Relaxed point defects in MgHgSeS (R3m)

Each is one defect in a periodic cell, named by the atoms that it adds and removes. Nearby atoms may have rearranged, and its site needn't be the most stable one. Unless it was free, the lattice is the bulk crystal's, which may come from another functional.

One interstitial Hg atom (Hg13Mg12S12Se12), loosely relaxed in r2SCAN+rVV10:
49
Lattice="-8.3446 2.4089 -6.807 -2.0862 -8.4311 -6.807 -10.4308 1.2044 6.807" pbc="T T T"
Hg -10.467 -3.625 -10.455
Se -8.387 -4.847 -9.454
Se -12.48 -4.857 -9.312
Hg -6.309 -3.641 -7.852
Mg -16.699 -4.89 -6.822
Mg -12.496 -4.817 -6.76
Mg -8.357 2.401 -6.779
Mg -4.197 -4.814 -6.688
Mg -10.469 -1.181 -6.744
Mg -6.272 -1.232 -6.682
Mg -8.381 -4.84 -6.649
S -16.727 -2.43 -6.393
S -14.589 -6 -6.189
S -12.553 -2.401 -6.229
S -10.447 -6.032 -6.093
S -10.423 1.208 -6.148
S -6.276 -6.175 -5.983
S -8.487 -2.35 -5.975
Hg -16.605 -2.355 -3.946
Hg -12.463 -2.371 -3.71
Hg -14.544 1.215 -3.701
Hg -6.283 1.174 -3.653
Hg -14.604 -6.038 -3.644
Hg -10.458 1.192 -3.606
Hg -10.447 -6.041 -3.526
Hg -3.998 -2.311 -3.504
Hg -6.232 -6.03 -3.446
Hg -8.347 -2.376 -3.436
Se -14.537 -3.614 -2.662
Se -16.669 0.061 -2.659
Se -8.365 -7.276 -2.557
Se -10.481 -3.618 -2.553
Se -6.183 -3.565 -2.608
Se -12.536 -0.018 -2.552
Se -2.022 -3.671 -2.503
Se -8.36 0.056 -2.505
Se -4.189 0.081 -2.504
Mg -6.264 -3.615 -0.076
Mg -10.5 -3.586 -0.013
Mg -12.454 0.037 0.026
Mg -8.33 0.017 0.047
Mg -4.17 -0.048 0.062
S -12.544 -4.82 0.614
S -10.403 -1.203 0.613
S -6.269 -1.24 0.583
S -16.704 2.385 0.61
S -14.459 -1.122 0.775
Hg -10.453 -1.191 3.155
Se -10.474 1.18 4.273

One interstitial Hg atom (Hg13Mg12S12Se12, charge +1, atomic moments summing to 0.7 μB), relaxed in r2SCAN+rVV10:
49
Lattice="-8.3446 2.4089 -6.807 -2.0862 -8.4311 -6.807 -10.4308 1.2044 6.807" pbc="T T T"
Hg -10.467 -3.593 -10.408
Se -8.365 -4.833 -9.388
Se -12.489 -4.859 -9.335
Hg -6.302 -3.639 -7.926
Mg -16.693 -4.874 -6.838
Mg -12.532 -4.828 -6.773
Mg -8.376 2.39 -6.77
Mg -8.46 -4.884 -6.65
Mg -4.11 -4.856 -6.671
Mg -10.442 -1.205 -6.75
Mg -6.262 -1.134 -6.667
S -16.694 -2.411 -6.406
S -14.615 -6.016 -6.171
S -12.534 -2.415 -6.206
S -10.446 1.196 -6.158
S -10.502 -6.063 -6.101
S -6.271 -6.07 -6.053
S -8.393 -2.397 -6.048
Hg -16.596 -2.351 -3.988
Hg -12.47 -2.342 -3.69
Hg -14.524 1.195 -3.683
Hg -14.591 -6.047 -3.636
Hg -10.455 1.193 -3.627
Hg -6.255 1.158 -3.605
Hg -10.439 -6.036 -3.541
Hg -6.234 -6.031 -3.477
Hg -8.345 -2.378 -3.47
Hg -4.052 -2.343 -3.519
Se -8.362 -7.277 -2.578
Se -14.554 -3.614 -2.598
Se -10.479 -3.615 -2.576
Se -6.204 -3.58 -2.605
Se -16.676 0.044 -2.595
Se -2.035 -3.639 -2.509
Se -12.521 -0.008 -2.527
Se -8.366 0.05 -2.528
Se -4.167 0.053 -2.509
Mg -6.22 -3.591 -0.068
Mg -10.483 -3.589 -0.03
Mg -12.494 0.014 0.043
Mg -8.358 -0.008 0.034
Mg -4.179 -0.011 0.057
S -10.431 -1.217 0.633
S -6.272 -1.217 0.605
S -12.49 -4.848 0.66
S -14.548 -1.173 0.733
S -16.701 2.447 0.658
Hg -10.454 -1.175 3.166
Se -10.456 1.192 4.281
